Relaxed surfaces of NaHgAs7O18 (R3m)

Miller indices refer to the conventional cell with roughly a = 8.4 Å, c = 14.9 Å. A slab's termination, or an adsorbate's site, needn't be the most stable one. Unless it was free, the lattice is the bulk crystal's, which may come from another functional.

A (0001) slab (21 As, 3 Hg, 3 Na and 54 O atoms), relaxed in r2SCAN+rVV10 with the first 30 atoms held:
81
Lattice="8.3952 0 0 -4.1976 7.2705 0 0 0 29.3634" pbc="T T F"
As 0 0 11.961
Hg 0 4.847 12.406
Na 4.198 2.423 12.475
O 1.615 0.932 13.873
O 6.78 0.932 13.873
O 0 3.013 13.884
O 4.198 5.406 13.873
O -1.589 5.764 13.884
O 1.589 5.764 13.884
O 4.198 0.584 14.03
O 2.605 3.343 14.03
O 5.79 3.343 14.03
As 2.749 0.001 14.909
As 5.646 0.001 14.909
As 1.375 2.38 14.909
As 7.02 2.38 14.909
As 2.824 4.889 14.909
As 5.571 4.889 14.909
O 0 1.807 15.929
O -2.632 6.367 15.929
O 2.632 6.367 15.929
O 2.574 1.486 15.997
O 5.821 1.486 15.997
O -1.431 4.021 15.995
O 1.431 4.021 15.995
O 4.198 4.298 15.997
O 0 6.499 15.995
As 0 4.847 16.957
Hg 4.198 2.423 17.402
Na 0 0 17.471
Hg 0 0 7.465
Na 0 4.847 7.773
O 4.198 0.542 8.851
O 1.601 0.924 8.869
O 6.794 0.924 8.869
O 2.568 3.364 8.851
O 5.827 3.364 8.851
O 4.198 5.422 8.869
O 0 2.982 8.992
O -1.615 5.78 8.992
O 1.615 5.78 8.992
As 2.835 0.048 9.897
As 5.56 0.048 9.897
As 1.459 2.432 9.897
As 6.936 2.432 9.897
As 2.821 4.791 9.897
As 5.574 4.791 9.897
O 2.636 1.522 10.916
O 5.759 1.522 10.916
O 4.198 4.226 10.916
O 0 1.659 10.969
O -1.607 3.919 10.978
O 1.607 3.919 10.978
O -2.761 6.441 10.969
O 2.761 6.441 10.969
O 0 6.703 10.978
O 0 3.012 18.641
O -1.59 5.765 18.641
O 1.59 5.765 18.641
O 4.198 0.563 18.708
O 2.586 3.354 18.708
O 5.809 3.354 18.708
O 1.635 0.944 18.855
O 6.76 0.944 18.855
O 4.198 5.382 18.855
As -1.358 2.478 19.751
As 1.358 2.478 19.751
As -2.731 4.855 19.751
As 2.731 4.855 19.751
As -1.373 7.208 19.751
As 1.373 7.208 19.751
O 2.8 1.616 20.833
O 5.595 1.616 20.833
O 0 1.86 20.755
O -1.562 3.945 20.756
O 1.562 3.945 20.756
O 4.198 4.038 20.833
O -2.587 6.34 20.755
O 2.587 6.34 20.755
O 0 6.651 20.756
As 4.198 2.423 21.712

A (11-20) slab (21 As, 3 Hg, 3 Na and 54 O atoms), relaxed in r2SCAN+rVV10:
81
Lattice="6.9609 0 0 -3.1641 10.4366 0 0 0 26.4615" pbc="T T F"
O 3.172 6.88 6.316
O 1.72 10.174 7.018
O 1.97 0.361 7.053
O 1.364 3.518 7.052
O 5.318 3.676 7.136
As 3.428 0.009 7.68
O -1.279 6.577 7.663
As 3.954 6.796 7.7
As -0.129 3.55 7.756
Na 3.709 10.434 8.388
Hg 3.229 3.348 8.573
O 3.863 8.058 8.94
O 3.387 5.694 8.972
O -0.049 9.287 9.05
O 3.772 1.201 9.076
O -0.189 2.365 9.059
O 0.144 4.783 9.1
As -0.177 6.664 9.082
As 3.615 6.971 10.406
As 0.291 10.388 10.419
O -1.445 6.593 10.456
O 1.737 0.406 10.631
O 1.808 3.12 10.642
As -0.012 3.376 10.554
O 5.177 3.773 10.624
O 1.88 7.275 10.642
O 2.061 10.045 10.582
O 3.624 5.65 11.602
O 3.796 8.368 11.567
O -0.072 2.002 11.668
O 0.1 4.77 11.706
O 0.193 9.026 11.654
O 3.618 1.307 11.814
As 1.978 8.693 11.777
As 1.701 1.707 11.854
As 5.298 5.093 11.859
O 1.426 0.536 13.231
As 4.888 1.408 13.231
O 2.014 2.839 13.231
O 4.868 4.027 13.231
Na 1.867 5.221 13.231
O -1.311 6.293 13.231
O 1.788 7.646 13.231
Hg -1.505 8.633 13.231
O 2.229 9.983 13.231
O 3.618 1.307 14.647
As 1.701 1.707 14.608
As 5.298 5.093 14.603
As 1.978 8.693 14.684
O -0.072 2.002 14.793
O 0.1 4.77 14.755
O 0.193 9.026 14.808
O 3.624 5.65 14.86
O 3.796 8.368 14.894
O 1.737 0.406 15.831
O 1.808 3.12 15.819
O 5.177 3.773 15.837
O 1.88 7.275 15.82
As -0.012 3.376 15.908
O 2.061 10.045 15.879
O -1.445 6.593 16.006
As 0.291 10.388 16.042
As 3.615 6.971 16.055
O 3.772 1.201 17.385
O -0.189 2.365 17.403
O 0.144 4.783 17.361
As -0.177 6.664 17.38
O -0.049 9.287 17.412
O 3.387 5.694 17.489
O 3.863 8.058 17.521
Hg 3.229 3.348 17.889
Na 3.709 10.434 18.074
As -0.129 3.55 18.706
As 3.428 0.009 18.781
O -1.279 6.577 18.798
As 3.954 6.796 18.762
O 5.318 3.676 19.325
O 1.97 0.361 19.408
O 1.364 3.518 19.409
O 1.72 10.174 19.444
O 3.172 6.88 20.145

A (10-14) slab (28 As, 4 Hg, 4 Na and 72 O atoms), relaxed in r2SCAN+rVV10 with the first 45 atoms held:
108
Lattice="8.3952 0 0 0 10.9057 0 0 0 28.8651" pbc="T T F"
O 1.615 2.369 12.022
O 6.78 2.369 12.022
O 4.198 2.75 12.002
O 2.767 7.059 11.993
O 5.629 7.059 11.993
O 0 6.814 12.121
As 2.749 3.671 12.516
As 5.646 3.671 12.516
Hg 0 9.123 12.512
O 0 0.525 12.985
O 1.565 4.943 13.009
O 6.83 4.943 13.009
O 4.198 4.856 13.128
As 4.198 6.765 13.226
O 2.605 0.298 13.266
O 5.79 0.298 13.266
As 1.375 1.557 13.606
As 7.02 1.557 13.606
O 4.198 9.299 14.072
O 2.574 2.85 14.164
O 5.821 2.85 14.164
O 1.589 8.985 14.246
O 6.807 8.985 14.246
O 0 2.533 14.251
Na 0 4.847 14.794
As 2.824 10.232 14.756
As 5.571 10.232 14.756
O 1.431 0.596 15.324
O 6.964 0.596 15.324
O 0 7.193 15.333
O 2.583 6.812 15.353
O 5.812 6.812 15.353
O 4.198 0.351 15.452
Hg 4.198 2.661 15.842
As 1.449 8.115 15.847
As 6.946 8.115 15.847
O 4.198 4.968 16.316
O 2.632 9.386 16.339
O 5.763 9.386 16.339
O 0 9.299 16.459
As 0 0.303 16.557
O 1.593 4.741 16.597
O 6.803 4.741 16.597
As 2.822 6 16.937
As 5.573 6 16.937
O 4.198 0.966 7.319
O 1.717 0.219 7.611
O 6.679 0.219 7.611
As 2.786 1.454 8.341
As 5.609 1.454 8.341
O 1.535 2.665 8.495
O 6.86 2.665 8.495
O 2.61 8.847 8.644
O 5.786 8.847 8.644
O 0 9.3 8.579
O 4.198 2.645 8.939
As 1.474 10.135 9.096
As 6.921 10.135 9.096
Hg 4.198 4.784 9.246
As 0 2.349 9.606
O 4.198 6.925 9.575
O 0 0.523 9.735
O 2.705 0.501 9.791
O 5.69 0.501 9.791
O 1.602 6.731 9.915
O 6.793 6.731 9.915
As 2.789 8.013 10.197
As 5.606 8.013 10.197
O 0 4.855 10.764
O 1.602 9.311 10.78
O 6.794 9.311 10.78
O 2.595 4.531 10.926
O 5.8 4.531 10.926
O 4.198 8.925 10.858
As 1.371 5.793 11.416
As 7.024 5.793 11.416
Na 4.198 0.32 11.533
O 0 2.874 17.455
O 1.65 7.277 17.509
O 6.745 7.277 17.509
O 2.611 2.517 17.639
O 5.784 2.517 17.639
O 4.198 6.937 17.639
As 1.389 3.775 18.103
As 7.006 3.775 18.103
Na 4.198 9.164 18.414
O 1.615 0.281 18.602
O 6.781 0.281 18.602
O 4.198 0.732 18.744
O 2.775 5.016 18.702
O 5.62 5.016 18.702
O 0 4.882 18.819
Hg 0 7.123 19.134
As 2.702 1.593 19.232
As 5.694 1.593 19.232
O 0 9.263 19.314
O 1.526 2.929 19.7
O 6.869 2.929 19.7
As 4.198 4.677 19.848
O 4.198 2.88 19.859
As 1.436 10.227 20.106
As 6.959 10.227 20.106
O 2.425 8.952 20.345
O 5.97 8.952 20.345
O 2.415 0.793 20.797
O 5.981 0.793 20.797
O 0 10.827 21.062
Na 0 2.176 21.231

A (11-23) slab (28 As, 4 Hg, 4 Na and 72 O atoms), relaxed in r2SCAN+rVV10 with the first 41 atoms held:
108
Lattice="6.9609 0 0 -1.8984 13.6312 0 0 0 28.436" pbc="T T F"
Hg 1.527 7.189 11.671
Na 3.165 11.751 11.715
O 1.424 1.175 11.861
O 4.901 10.142 11.921
O 3.188 5.572 12.01
As 3.347 1.387 12.229
As 5.003 5.851 12.227
As -0.299 10.453 12.171
O 5.098 1.288 12.614
O -0.173 5.863 12.621
O 3.013 3.087 12.739
O 1.409 10.441 12.715
O -0.668 12.175 12.738
O 4.761 7.691 12.884
O 1.743 8.087 13.838
O 0.085 3.548 13.851
O 4.901 5.278 13.937
O 3.33 12.67 13.934
O 3.188 0.815 13.981
O -0.474 9.694 13.98
As 5.003 0.772 14.332
As -0.299 5.235 14.334
As 1.448 9.804 14.39
O 6.788 1.042 14.619
As 5.221 8.402 14.598
O 3.2 10.147 14.592
O 1.409 5.628 14.71
Na 3.165 3.995 14.929
Hg -0.372 13.064 14.885
O 4.901 2.386 15.135
O -0.474 7.05 15.075
O 1.289 11.448 15.224
As -0.299 2.697 15.385
As 1.448 7.263 15.443
As 3.105 11.727 15.441
O 3.2 7.163 15.828
O 4.89 11.739 15.835
O 1.409 2.686 15.929
O 6.293 4.419 15.952
O 1.115 8.963 15.952
O 2.863 13.567 16.098
O 2.657 11.533 6.493
O 0.041 7.417 7.188
O 2.003 5.583 7.402
O 0.197 0.996 7.538
O 5.219 2.766 7.502
O 3.2 7.783 7.912
As 3.387 11.859 7.873
O 1.636 2.975 8.047
As 1.412 7.25 8.04
O 5.132 12.04 8.008
As -0.2 2.654 8.172
Na 5.201 6.286 8.218
Hg 3.552 1.603 8.4
O -0.149 4.363 8.698
O 3.214 13.388 8.73
As 1.646 4.649 8.82
As -1.808 13.57 8.93
O 1.391 8.777 9.071
As 3.126 9.012 9.201
O 3.019 10.777 9.203
O 1.831 0.011 9.366
O 3.318 4.528 9.449
O 4.932 8.994 9.38
O 1.267 6.268 9.58
O 6.69 1.851 9.776
O 3.644 2.211 10.627
O 0.108 11.29 10.637
O 4.954 12.998 10.615
O 5.212 6.798 10.711
O 1.453 3.795 10.769
O 3.174 8.577 10.925
As 5.026 8.534 11.111
As -0.252 12.961 11.098
As 3.325 3.936 11.162
O 5.086 4.273 11.374
O -0.183 8.792 11.421
As 0.224 2.593 11.48
O 1.432 13.381 11.501
O 1.87 0.361 16.88
O 3.433 4.86 17.099
O 5.276 9.545 17.051
O 2.952 11.056 17.089
O 6.548 1.983 17.219
O 1.353 6.685 17.232
As 1.334 2.021 17.566
As 3.199 6.664 17.555
As 4.659 11.19 17.622
O 4.944 6.945 17.666
O 3.105 2.372 17.784
As 5.027 0.423 17.919
Hg -0.361 5.471 18.135
O -0.474 11.581 18.142
Na 1.169 9.613 18.236
O 4.374 12.877 18.256
As 0.101 13.153 18.383
As 2.952 3.969 18.516
O 3.143 8.216 18.495
O 1.221 3.63 18.562
As 4.909 8.683 18.553
O 1.705 12.915 18.783
O 1.293 0.921 19.141
O 4.379 10.344 19.148
O 2.891 5.709 19.251
O -0.73 8.365 19.464
O 3.904 3.591 19.905
O 5.759 5.485 20.154
As 4.227 5.227 20.724
